Relaxed structures from a DFT study of Sb substituting for Si at the coincidence interface of C54 TiSi2(001) with Si-terminated 3C-SiC(111)

They can include metastable forms and reference structures, such as a clean host or a free molecule. Learned potentials proposed many of the starting structures, and made any amorphous part.

A periodic cell (C28SbSi69Ti21), relaxed in r2SCAN with the first 23 atoms held:
119
Lattice="7.1153 4.1324 0 -7.1577 4.1324 0 -0.29 -1.2874 25.1803" pbc="T T T"
Si -1.06 2.913 21.237
Si 0.956 5.28 21.221
Si -0.024 -0.039 21.256
Si 2.013 2.316 21.264
Si -4.133 3.515 21.3
Si 4.022 4.667 21.301
Si -2.12 5.855 21.264
C 3.356 1.147 21.791
C 0.277 1.771 21.862
C -2.76 2.281 21.937
C -5.852 2.922 21.937
C 5.426 3.492 21.93
C 2.333 4.121 21.936
C -0.731 4.649 21.858
Ti -1.344 1.059 23.666
Si -1.376 4.418 23.725
Si 1.046 -0.406 23.824
Si 0.933 2.021 23.757
Si 5.71 2.688 23.832
Si -3.173 2.805 23.844
Si 2.775 3.618 23.831
Ti 0.907 5.341 23.764
Ti 3.352 1.139 23.972
Ti 0.061 4.489 0.614
Si -2.324 2.998 0.734
Ti -4.609 4.462 0.733
Ti 4.743 4.506 0.732
Si 2.478 5.961 0.747
Si 0.119 1.75 0.766
Si 0.007 7.228 0.789
Si 2.39 3.064 0.882
Si -2.272 5.91 0.882
Si 0.027 3.102 2.845
Ti 0.089 0.355 2.9
Si -2.246 1.733 2.903
Si 2.48 1.715 2.907
Si -4.735 3.095 2.897
Si 4.823 3.122 2.904
Ti -2.311 4.452 2.897
Ti 2.436 4.514 2.9
Si 0.098 5.861 2.855
Si -1.133 1.016 5.006
Ti -3.49 2.432 5.019
Ti 1.255 2.412 5.004
Si -5.83 3.806 5.008
Si -1.076 3.834 5.01
Si 3.646 3.759 4.993
Si 1.213 5.149 5.025
Si -3.533 5.159 5.036
Ti -1.121 6.54 5.011
Si 3.703 5.094 7.03
Si 1.254 0.982 7.135
Ti -1.111 2.418 7.101
Si 1.286 3.788 7.125
Si 6.079 3.821 7.125
Ti 1.178 6.561 7.144
Ti 3.654 2.425 7.187
Si -3.479 3.84 7.173
Si -1.202 5.154 7.162
Si 0.17 1.805 9.148
Si -2.215 3.084 9.245
Ti 4.848 4.479 9.224
Ti 0.068 4.449 9.279
Sb 2.475 5.833 9.316
Si 2.37 2.986 9.38
Ti -4.697 4.501 9.419
Si -2.3 5.928 9.391
Si -0.154 7.212 9.415
Si 0.456 0.531 11.209
Si -2.447 1.635 11.41
Si 3.113 1.97 11.444
Si 0.077 3.07 11.416
Ti -2.218 4.345 11.39
Si 0.084 5.645 11.523
Si -4.413 3.06 11.599
Ti 2.361 4.396 11.697
Ti 5.399 3.308 11.787
Si 0.028 -0.04 13.716
Si 2.042 2.309 13.678
Si -1.043 2.961 13.708
Si 4.087 4.747 13.716
Si -2.116 5.749 13.743
Si -4.127 3.501 13.835
Si 0.918 5.326 13.796
C 0.32 1.741 14.313
C 5.405 3.471 14.263
C 2.346 4.123 14.267
C -2.726 2.344 14.408
C -5.828 2.925 14.438
C -3.81 5.272 14.438
C -0.716 4.678 14.451
Si 0.314 1.732 16.231
Si 5.398 3.493 16.208
Si 2.337 4.104 16.214
Si -2.746 2.326 16.276
Si -5.829 2.92 16.296
Si -0.734 4.682 16.3
Si -3.8 5.278 16.293
C -1.385 1.128 16.846
C 3.699 2.931 16.848
C 1.663 0.557 16.897
C -4.453 1.725 16.87
C 0.645 3.501 16.856
C -2.435 4.095 16.903
C -0.412 6.461 16.883
Si -1.392 1.131 18.747
Si 0.634 3.493 18.746
Si 1.67 0.557 18.778
Si -4.446 1.724 18.762
Si 3.697 2.921 18.754
Si -2.441 4.093 18.777
Si -0.415 6.466 18.76
C -0.029 -0.033 19.379
C 1.992 2.341 19.368
C -1.078 2.903 19.354
C -4.134 3.481 19.393
C 4.032 4.677 19.396
C 0.961 5.273 19.361
C -2.095 5.874 19.371

A periodic cell (C28SbSi69Ti21), relaxed in r2SCAN with the first 23 atoms held:
119
Lattice="7.1153 4.1324 0 -7.1577 4.1324 0 -0.29 -1.2874 25.1803" pbc="T T T"
Si -1.06 2.913 21.237
Si 0.956 5.28 21.221
Si -0.024 -0.039 21.256
Si 2.013 2.316 21.264
Si -4.133 3.515 21.3
Si 4.022 4.667 21.301
Si -2.12 5.855 21.264
C 3.356 1.147 21.791
C 0.277 1.771 21.862
C -2.76 2.281 21.937
C -5.852 2.922 21.937
C 5.426 3.492 21.93
C 2.333 4.121 21.936
C -0.731 4.649 21.858
Ti -1.344 1.059 23.666
Si -1.376 4.418 23.725
Si 1.046 -0.406 23.824
Si 0.933 2.021 23.757
Si 5.71 2.688 23.832
Si -3.173 2.805 23.844
Si 2.775 3.618 23.831
Ti 0.907 5.341 23.764
Ti 3.352 1.139 23.972
Ti 0.071 4.5 0.61
Si -2.313 3.007 0.733
Ti -4.599 4.471 0.731
Ti 4.752 4.516 0.727
Si 2.488 5.97 0.745
Si 0.126 1.759 0.762
Si 0.016 7.238 0.786
Si 2.4 3.075 0.882
Si -2.263 5.925 0.88
Si 0.053 3.115 2.838
Si 0.121 5.874 2.846
Ti 0.113 0.365 2.896
Si -2.227 1.746 2.893
Si 2.504 1.726 2.903
Si -4.709 3.11 2.899
Si 4.832 3.139 2.903
Ti -2.288 4.466 2.889
Ti 2.459 4.527 2.9
Si -1.102 1.045 4.988
Ti -3.46 2.445 5.019
Ti 1.286 2.434 4.994
Si -5.813 3.809 5.012
Si 3.679 3.815 5.016
Si -1.047 3.858 4.994
Si -3.5 5.179 5.025
Si 1.237 5.175 5.02
Ti -1.1 6.56 4.992
Si 1.308 1.003 7.111
Ti -1.08 2.45 7.074
Si 1.346 3.822 7.108
Si 6.079 3.853 7.08
Si -1.157 5.182 7.135
Si 3.659 5.171 7.118
Ti 3.693 2.442 7.167
Si -3.45 3.848 7.164
Ti 1.28 6.559 7.17
Si 0.217 1.877 9.079
Si -2.267 3.071 9.217
Ti 0.134 4.495 9.214
Ti 4.892 4.513 9.22
Si -0.054 7.289 9.211
Si 2.458 3.1 9.332
Si 2.586 5.85 9.267
Ti -4.679 4.5 9.38
Si -2.241 5.966 9.373
Si 0.356 0.594 11.092
Si 0.088 3.042 11.336
Si -2.414 1.698 11.357
Si 3.082 1.974 11.417
Ti -2.213 4.364 11.37
Si -4.38 3.016 11.483
Sb 0.153 5.806 11.524
Ti 2.468 4.427 11.563
Ti 5.316 3.405 11.839
Si -0.005 -0.033 13.723
Si 2.035 2.294 13.672
Si -1.071 2.961 13.687
Si 4.051 4.742 13.725
Si -4.141 3.484 13.78
Si -2.144 5.736 13.752
Si 0.94 5.283 13.916
C 0.304 1.744 14.304
C 5.381 3.466 14.271
C 2.342 4.09 14.315
C -2.748 2.338 14.4
C -5.838 2.921 14.43
C -3.831 5.249 14.433
C -0.73 4.669 14.464
Si 0.302 1.73 16.226
Si 5.386 3.489 16.21
Si 2.334 4.085 16.247
Si -2.759 2.321 16.269
Si -5.834 2.92 16.295
Si -0.747 4.673 16.311
Si -3.812 5.265 16.289
C -1.396 1.125 16.843
C 1.651 0.554 16.897
C -4.462 1.72 16.874
C 3.695 2.915 16.859
C 0.634 3.493 16.867
C -2.447 4.086 16.906
C -0.419 6.458 16.882
Si -1.399 1.129 18.746
Si 1.663 0.554 18.778
Si -4.451 1.722 18.764
Si 3.694 2.913 18.76
Si 0.626 3.488 18.752
Si -2.448 4.089 18.779
Si -0.419 6.464 18.76
C -0.035 -0.035 19.378
C 1.988 2.337 19.371
C -1.085 2.899 19.357
C -4.141 3.479 19.395
C 4.028 4.673 19.396
C 0.956 5.271 19.362
C -2.098 5.869 19.373

A slab (C28SbSi69Ti21, net moment 1.4 μB), relaxed in r2SCAN with the first 23 atoms held:
119
Lattice="7.1153 4.1324 0 -7.1577 4.1324 0 0 0 36.32" pbc="T T F"
Si 2.013 2.316 14.02
Si -1.06 2.913 13.993
Si 0.956 5.28 13.977
Si -2.12 5.855 14.02
Si -0.066 8.226 14.012
Si -4.133 3.515 14.056
Si 4.022 4.667 14.057
C -3.802 5.279 14.547
C 0.277 1.771 14.618
C -0.731 4.649 14.614
C -2.76 2.281 14.693
C 5.426 3.492 14.686
C 2.333 4.121 14.692
C 1.263 7.054 14.693
Ti -1.344 1.059 16.422
Si 0.933 2.021 16.514
Si -1.376 4.418 16.481
Ti 0.907 5.341 16.52
Si -3.173 2.805 16.6
Si 2.775 3.618 16.587
Si -6.112 3.726 16.58
Si -1.448 6.82 16.588
Ti -3.806 5.271 16.728
Sb -3.79 5.272 4.377
Si 2.097 2.237 6.5
Si -1.036 2.915 6.472
Si -4.092 3.622 6.5
Si 4.025 4.696 6.471
Si 0.97 5.27 6.473
Si -2.209 5.825 6.501
Si -0.071 8.208 6.473
C 0.332 1.719 7.056
C -2.756 2.349 7.053
C 5.373 3.483 7.054
C 2.333 4.065 7.055
C -0.751 4.699 7.058
C 1.324 7.054 7.057
C -3.79 5.273 7.354
Si 0.314 1.724 8.977
Si -2.756 2.33 8.974
Si 5.385 3.495 8.973
Si 2.335 4.083 8.976
Si -0.741 4.686 8.976
Si 1.307 7.049 8.978
Si -3.791 5.274 9.139
C -1.395 1.137 9.583
C 0.627 3.504 9.588
C 2.665 5.857 9.595
C -0.396 6.456 9.589
C 3.699 2.934 9.654
C -2.416 4.08 9.654
C -5.506 4.674 9.658
Si -1.398 1.135 11.492
Si 3.698 2.924 11.528
Si 0.626 3.495 11.488
Si -2.427 4.083 11.528
Si -5.499 4.679 11.533
Si 2.671 5.861 11.5
Si -0.406 6.46 11.489
C 1.985 2.338 12.122
C -1.074 2.898 12.116
C -4.132 3.481 12.144
C 0.964 5.273 12.108
C -2.087 5.87 12.122
C -0.081 8.226 12.128
C 4.031 4.683 12.155
Ti -0.23 3.203 18.559
Si -0.166 0.468 18.718
Si -2.61 1.713 18.68
Ti -4.9 3.178 18.684
Ti 4.454 3.22 18.677
Si 2.184 4.674 18.693
Si -0.291 5.938 18.739
Si 2.1 1.777 18.828
Si -2.561 4.63 18.831
Si -0.266 1.816 20.806
Si -0.191 4.578 20.812
Ti -2.6 3.167 20.851
Ti 2.145 3.231 20.855
Si -4.973 4.564 20.865
Si 4.579 4.582 20.86
Si 2.088 5.946 20.857
Si -2.638 5.972 20.865
Ti -0.247 7.334 20.86
Ti 0.97 1.144 22.971
Si -1.362 2.546 22.99
Si 3.365 2.529 22.975
Si -3.819 3.867 22.985
Si 0.911 3.854 22.994
Si 5.688 3.875 22.975
Ti -1.42 5.253 22.968
Ti 3.332 5.269 22.983
Si 0.981 6.652 22.976
Ti -1.4 1.123 25.102
Si -3.76 2.524 25.128
Si -6.196 3.853 25.086
Si 3.3 3.87 25.088
Ti -3.798 5.273 25.102
Ti 0.935 5.266 25.116
Si -1.392 6.654 25.099
Si 1.018 2.524 25.154
Si -1.488 3.88 25.15
Si -0.017 0.629 27.178
Ti 4.492 3.154 27.188
Si 2.112 4.558 27.236
Si -0.334 5.886 27.24
Si -2.584 1.74 27.253
Si 2.192 1.755 27.333
Ti -4.979 3.187 27.278
Ti -0.257 3.209 27.291
Si -2.699 4.591 27.334
Si 0.158 7.461 29.096
Si 2.411 5.773 29.283
Ti -1.848 5.917 29.341
Ti -2.458 3.037 29.367
Ti 2.235 3.202 29.378
Si 4.667 4.508 29.406
Si -0.112 1.75 29.473
Si -0.057 4.14 29.797

A slab (C28SbSi69Ti21, net moment 1 μB), relaxed in r2SCAN with the first 23 atoms held:
119
Lattice="7.1153 4.1324 0 -7.1577 4.1324 0 0 0 36.32" pbc="T T F"
Si 2.013 2.316 14.02
Si -1.06 2.913 13.993
Si 0.956 5.28 13.977
Si -2.12 5.855 14.02
Si -0.066 8.226 14.012
Si -4.133 3.515 14.056
Si 4.022 4.667 14.057
C -3.802 5.279 14.547
C 0.277 1.771 14.618
C -0.731 4.649 14.614
C -2.76 2.281 14.693
C 5.426 3.492 14.686
C 2.333 4.121 14.692
C 1.263 7.054 14.693
Ti -1.344 1.059 16.422
Si 0.933 2.021 16.514
Si -1.376 4.418 16.481
Ti 0.907 5.341 16.52
Si -3.173 2.805 16.6
Si 2.775 3.618 16.587
Si -6.112 3.726 16.58
Si -1.448 6.82 16.588
Ti -3.806 5.271 16.728
Si 2.006 2.318 6.503
Si -1.057 2.916 6.505
Si -4.112 3.499 6.5
Si 4.035 4.677 6.502
Si 0.969 5.273 6.505
Si -2.089 5.854 6.5
Si -0.063 8.226 6.504
C 0.304 1.733 7.104
C -2.753 2.316 7.103
C 5.397 3.494 7.098
C 2.332 4.092 7.1
C -0.728 4.682 7.111
C -3.79 5.271 7.102
C 1.301 7.046 7.101
Si 0.304 1.729 9.001
Si -2.756 2.318 9
Si 5.394 3.498 8.995
Si 2.331 4.09 8.998
Si -0.733 4.682 9.003
Si -3.792 5.273 8.999
Si 1.302 7.044 9
C -1.395 1.134 9.617
C 3.695 2.912 9.617
C 0.629 3.503 9.615
C -2.433 4.091 9.619
C -5.487 4.682 9.622
C 2.664 5.857 9.62
C -0.396 6.454 9.615
Si -1.398 1.134 11.507
Si 3.695 2.909 11.511
Si 0.625 3.494 11.501
Si -2.439 4.093 11.512
Si -5.484 4.684 11.516
Si 2.671 5.859 11.512
Si -0.405 6.46 11.501
C 1.986 2.336 12.121
C -1.083 2.905 12.113
C -4.131 3.482 12.143
C 0.964 5.272 12.117
C -2.089 5.87 12.121
C -0.07 8.229 12.126
C 4.029 4.672 12.152
Ti -0.23 3.203 18.558
Si -0.165 0.467 18.715
Si -2.61 1.713 18.679
Ti -4.899 3.179 18.683
Ti 4.455 3.22 18.678
Si 2.185 4.674 18.692
Si -0.289 5.941 18.738
Si 2.101 1.778 18.829
Si -2.561 4.631 18.831
Si -0.264 1.813 20.803
Si -0.192 4.583 20.809
Ti -2.599 3.167 20.85
Ti 2.148 3.232 20.855
Si -4.971 4.566 20.864
Si 4.581 4.583 20.862
Si 2.09 5.945 20.857
Si -2.634 5.971 20.867
Ti -0.245 7.336 20.857
Ti 0.971 1.145 22.973
Si -1.36 2.542 22.98
Si 3.364 2.524 22.975
Si -3.819 3.87 22.984
Si 0.917 3.867 22.98
Si 5.69 3.872 22.972
Ti -1.416 5.254 22.979
Ti 3.335 5.271 22.987
Si 0.986 6.66 22.969
Ti -1.412 1.122 25.097
Si -3.745 2.538 25.13
Si 0.969 2.552 25.124
Si -1.455 3.849 25.149
Si -6.188 3.853 25.083
Si 3.308 3.869 25.087
Ti -3.78 5.271 25.105
Ti 0.94 5.274 25.108
Si -1.389 6.653 25.113
Si -0.076 0.585 27.145
Si -2.596 1.742 27.249
Si 2.115 1.779 27.224
Ti 4.464 3.138 27.2
Si 2.107 4.546 27.209
Si -0.33 5.912 27.235
Ti -4.957 3.211 27.297
Si -2.582 4.588 27.303
Ti -0.234 3.226 27.381
Si 0.204 7.429 29.081
Si 2.564 5.716 29.208
Ti 2.313 3.175 29.349
Si -4.169 4.878 29.255
Ti -2.429 2.992 29.382
Ti -1.833 5.966 29.415
Si -0.1 1.66 29.45
Si 4.728 4.436 29.494
Sb -0.033 4.149 30.416

A slab (C28SbSi69Ti21, net moment 1 μB), relaxed in r2SCAN with the first 23 atoms held:
119
Lattice="7.1153 4.1324 0 -7.1577 4.1324 0 0 0 36.32" pbc="T T F"
Si 2.013 2.316 14.02
Si -1.06 2.913 13.993
Si 0.956 5.28 13.977
Si -2.12 5.855 14.02
Si -0.066 8.226 14.012
Si -4.133 3.515 14.056
Si 4.022 4.667 14.057
C -3.802 5.279 14.547
C 0.277 1.771 14.618
C -0.731 4.649 14.614
C -2.76 2.281 14.693
C 5.426 3.492 14.686
C 2.333 4.121 14.692
C 1.263 7.054 14.693
Ti -1.344 1.059 16.422
Si 0.933 2.021 16.514
Si -1.376 4.418 16.481
Ti 0.907 5.341 16.52
Si -3.173 2.805 16.6
Si 2.775 3.618 16.587
Si -6.112 3.726 16.58
Si -1.448 6.82 16.588
Ti -3.806 5.271 16.728
Si 2.006 2.318 6.502
Si -1.057 2.916 6.504
Si -4.112 3.499 6.5
Si 4.035 4.677 6.502
Si 0.969 5.273 6.504
Si -2.089 5.854 6.5
Si -0.063 8.226 6.503
C 0.304 1.733 7.103
C -2.753 2.316 7.102
C 5.397 3.494 7.097
C 2.332 4.092 7.099
C -0.728 4.682 7.11
C -3.79 5.271 7.101
C 1.302 7.045 7.101
Si 0.304 1.729 9.001
Si -2.756 2.318 8.999
Si 5.394 3.498 8.995
Si 2.331 4.09 8.997
Si -0.733 4.682 9.002
Si -3.791 5.273 8.999
Si 1.302 7.043 9
C -1.395 1.134 9.616
C 3.695 2.912 9.617
C 0.629 3.502 9.614
C -2.433 4.091 9.619
C -5.487 4.681 9.621
C 2.664 5.857 9.62
C -0.396 6.454 9.614
Si -1.398 1.134 11.506
Si 3.695 2.909 11.511
Si 0.625 3.494 11.5
Si -2.439 4.093 11.512
Si -5.484 4.683 11.516
Si 2.671 5.859 11.511
Si -0.405 6.46 11.501
C 1.986 2.335 12.121
C -1.083 2.905 12.113
C -4.131 3.482 12.143
C 0.964 5.272 12.117
C -2.089 5.869 12.121
C -0.07 8.229 12.126
C 4.029 4.672 12.152
Ti -0.23 3.204 18.559
Si -0.166 0.465 18.716
Si -2.613 1.711 18.68
Ti -4.899 3.178 18.683
Ti 4.455 3.221 18.679
Si 2.186 4.676 18.694
Si -0.288 5.941 18.739
Si 2.101 1.779 18.828
Si -2.561 4.634 18.831
Si -0.262 1.814 20.802
Ti -2.598 3.167 20.847
Si -0.191 4.583 20.809
Ti 2.149 3.233 20.854
Si -4.972 4.566 20.862
Si 4.583 4.586 20.862
Si 2.092 5.943 20.861
Si -2.635 5.971 20.867
Ti -0.244 7.335 20.863
Ti 0.968 1.135 22.971
Si -1.363 2.546 22.972
Si 3.367 2.528 22.976
Si -3.819 3.875 22.972
Si 0.92 3.871 22.981
Si 5.687 3.867 22.979
Ti -1.416 5.263 22.979
Ti 3.337 5.265 22.994
Si 0.99 6.655 22.98
Ti -1.394 1.126 25.086
Si -3.767 2.539 25.118
Si 0.994 2.543 25.098
Si -6.192 3.846 25.098
Si -1.464 3.865 25.122
Si 3.339 3.858 25.112
Ti -3.784 5.274 25.099
Ti 0.943 5.266 25.121
Si -1.393 6.659 25.143
Si -0.092 0.564 27.162
Si -2.62 1.822 27.166
Si 2.107 1.77 27.213
Si 2.127 4.52 27.217
Ti -4.96 3.182 27.315
Ti -0.243 3.19 27.29
Ti 4.503 3.171 27.29
Si -2.611 4.588 27.283
Si -0.342 5.863 27.265
Si 0.179 7.411 29.076
Si -4.206 4.86 29.246
Ti -2.434 2.979 29.344
Si 2.374 5.682 29.272
Si 0.005 1.779 29.44
Ti 2.213 3.136 29.359
Ti -1.833 5.841 29.462
Si -0.036 4.123 29.842
Sb 4.638 4.368 30.11

A slab (C28SbSi69Ti21, net moment 0.6 μB), relaxed in r2SCAN with the first 23 atoms held:
119
Lattice="7.1153 4.1324 0 -7.1577 4.1324 0 0 0 36.32" pbc="T T F"
Si 2.013 2.316 14.02
Si -1.06 2.913 13.993
Si 0.956 5.28 13.977
Si -2.12 5.855 14.02
Si -0.066 8.226 14.012
Si -4.133 3.515 14.056
Si 4.022 4.667 14.057
C -3.802 5.279 14.547
C 0.277 1.771 14.618
C -0.731 4.649 14.614
C -2.76 2.281 14.693
C 5.426 3.492 14.686
C 2.333 4.121 14.692
C 1.263 7.054 14.693
Ti -1.344 1.059 16.422
Si 0.933 2.021 16.514
Si -1.376 4.418 16.481
Ti 0.907 5.341 16.52
Si -3.173 2.805 16.6
Si 2.775 3.618 16.587
Si -6.112 3.726 16.58
Si -1.448 6.82 16.588
Ti -3.806 5.271 16.728
Sb -2.423 4.091 4.378
Si -0.063 8.227 6.445
Si 2.018 2.312 6.514
Si -1.133 2.98 6.473
Si -4.022 3.531 6.474
Si 4.033 4.693 6.513
Si 0.957 5.265 6.519
Si -2.114 5.762 6.472
C 0.271 1.756 7.024
C 5.392 3.456 7.021
C 1.338 7.061 7.022
C 2.333 4.091 7.096
C -2.755 2.302 7.179
C -0.716 4.691 7.181
C -3.805 5.28 7.18
Si 0.29 1.736 8.966
Si -2.759 2.31 9.033
Si 5.394 3.484 8.961
Si 2.331 4.09 9
Si -0.724 4.686 9.033
Si -3.799 5.28 9.035
Si 1.314 7.052 8.965
C -1.392 1.12 9.605
C 3.701 2.92 9.623
C 0.632 3.494 9.618
C -2.433 4.092 9.643
C -5.502 4.686 9.61
C 2.654 5.858 9.625
C -0.386 6.465 9.602
Si -1.395 1.128 11.502
Si 3.699 2.914 11.513
Si 0.627 3.487 11.502
Si -2.439 4.093 11.521
Si -5.493 4.684 11.511
Si 2.663 5.861 11.513
Si -0.401 6.467 11.495
C 1.99 2.334 12.12
C -1.083 2.899 12.113
C -4.136 3.484 12.143
C 0.961 5.27 12.117
C -2.085 5.873 12.121
C -0.07 8.229 12.13
C 4.029 4.676 12.152
Ti -0.229 3.204 18.559
Si -0.165 0.47 18.718
Si -2.609 1.714 18.68
Ti -4.899 3.179 18.684
Ti 4.455 3.221 18.677
Si 2.185 4.675 18.693
Si -0.29 5.94 18.739
Si 2.101 1.779 18.829
Si -2.56 4.632 18.831
Si -0.263 1.817 20.806
Si -0.189 4.58 20.811
Ti -2.597 3.168 20.851
Ti 2.147 3.233 20.855
Si -4.971 4.566 20.865
Si 4.581 4.583 20.86
Si 2.09 5.947 20.857
Si -2.635 5.973 20.864
Ti -0.244 7.335 20.86
Ti 0.973 1.145 22.971
Si -1.359 2.547 22.99
Si 3.368 2.53 22.975
Si -3.816 3.869 22.984
Si 0.913 3.855 22.994
Si 5.69 3.877 22.975
Ti -1.418 5.255 22.968
Ti 3.335 5.27 22.983
Si 0.983 6.654 22.975
Ti -1.397 1.125 25.102
Si -3.758 2.526 25.128
Si -6.192 3.854 25.086
Si 3.302 3.872 25.088
Ti -3.795 5.275 25.101
Ti 0.938 5.268 25.116
Si -1.389 6.656 25.099
Si 1.022 2.525 25.154
Si -1.486 3.882 25.15
Si -0.013 0.632 27.176
Ti 4.495 3.156 27.188
Si 2.114 4.56 27.237
Si -0.331 5.887 27.24
Si -2.582 1.743 27.253
Si 2.195 1.758 27.334
Ti -4.975 3.189 27.277
Ti -0.253 3.211 27.291
Si -2.696 4.594 27.334
Si 0.16 7.464 29.095
Si 2.415 5.775 29.282
Ti -1.845 5.919 29.341
Ti -2.454 3.039 29.366
Ti 2.239 3.204 29.38
Si 4.67 4.51 29.405
Si -0.109 1.751 29.472
Si -0.054 4.141 29.798

A slab (C28SbSi69Ti21, net moment 1 μB), relaxed in r2SCAN with the first 23 atoms held:
119
Lattice="7.1153 4.1324 0 -7.1577 4.1324 0 0 0 36.32" pbc="T T F"
Si 2.013 2.316 14.02
Si -1.06 2.913 13.993
Si 0.956 5.28 13.977
Si -2.12 5.855 14.02
Si -0.066 8.226 14.012
Si -4.133 3.515 14.056
Si 4.022 4.667 14.057
C -3.802 5.279 14.547
C 0.277 1.771 14.618
C -0.731 4.649 14.614
C -2.76 2.281 14.693
C 5.426 3.492 14.686
C 2.333 4.121 14.692
C 1.263 7.054 14.693
Ti -1.344 1.059 16.422
Si 0.933 2.021 16.514
Si -1.376 4.418 16.481
Ti 0.907 5.341 16.52
Si -3.173 2.805 16.6
Si 2.775 3.618 16.587
Si -6.112 3.726 16.58
Si -1.448 6.82 16.588
Ti -3.806 5.271 16.728
Si 2.006 2.318 6.502
Si -1.057 2.916 6.505
Si -4.112 3.499 6.5
Si 4.035 4.677 6.502
Si 0.969 5.273 6.504
Si -2.089 5.854 6.5
Si -0.062 8.226 6.504
C 0.304 1.733 7.103
C -2.753 2.316 7.102
C 5.397 3.494 7.098
C 2.332 4.092 7.1
C -0.728 4.682 7.11
C -3.79 5.271 7.102
C 1.302 7.046 7.101
Si 0.304 1.729 9.001
Si -2.756 2.318 8.999
Si 5.394 3.498 8.995
Si 2.331 4.09 8.998
Si -0.733 4.682 9.003
Si -3.791 5.273 8.999
Si 1.302 7.044 9
C -1.395 1.134 9.617
C 3.695 2.912 9.617
C 0.629 3.503 9.615
C -2.433 4.091 9.619
C -5.487 4.682 9.622
C 2.664 5.857 9.62
C -0.396 6.454 9.615
Si -1.398 1.135 11.507
Si 3.695 2.909 11.511
Si 0.625 3.494 11.501
Si -2.439 4.093 11.512
Si -5.484 4.684 11.516
Si 2.671 5.859 11.512
Si -0.405 6.46 11.501
C 1.986 2.336 12.121
C -1.083 2.905 12.113
C -4.131 3.482 12.143
C 0.964 5.272 12.117
C -2.089 5.87 12.121
C -0.07 8.229 12.126
C 4.029 4.672 12.152
Ti -0.23 3.202 18.557
Si -0.166 0.467 18.717
Si -2.611 1.713 18.679
Ti -4.899 3.178 18.683
Ti 4.454 3.22 18.679
Si 2.184 4.674 18.693
Si -0.29 5.939 18.738
Si 2.1 1.777 18.828
Si -2.561 4.63 18.831
Si -0.265 1.814 20.802
Si -0.193 4.581 20.807
Ti -2.602 3.167 20.851
Ti 2.147 3.231 20.854
Si -4.973 4.566 20.864
Si 4.58 4.583 20.861
Si 2.09 5.944 20.857
Si -2.636 5.97 20.866
Ti -0.246 7.334 20.858
Ti 0.966 1.141 22.972
Si -1.362 2.541 22.977
Si 3.36 2.521 22.974
Si -3.824 3.87 22.988
Si 0.917 3.868 22.979
Si 5.69 3.869 22.97
Ti -1.418 5.249 22.976
Ti 3.334 5.273 22.989
Si 0.984 6.658 22.972
Ti -1.411 1.126 25.09
Si -3.752 2.544 25.136
Si 0.968 2.555 25.114
Si -1.461 3.843 25.15
Si -6.201 3.856 25.1
Si 3.309 3.867 25.079
Ti -3.79 5.274 25.109
Ti 0.944 5.268 25.11
Si -1.381 6.65 25.093
Si -0.077 0.58 27.142
Si 2.096 1.803 27.23
Ti 4.495 3.14 27.175
Si 2.146 4.579 27.214
Si -0.347 5.846 27.229
Si -2.585 1.73 27.274
Ti -4.971 3.206 27.329
Si -2.604 4.59 27.293
Ti -0.239 3.183 27.385
Si 0.166 7.391 29.027
Ti 2.271 3.223 29.347
Si -4.194 4.924 29.259
Si 2.38 5.76 29.312
Ti -2.493 3.053 29.395
Si 4.505 4.494 29.399
Ti -1.895 6.025 29.422
Si 0.04 4.508 29.771
Sb -0.068 1.884 30.078
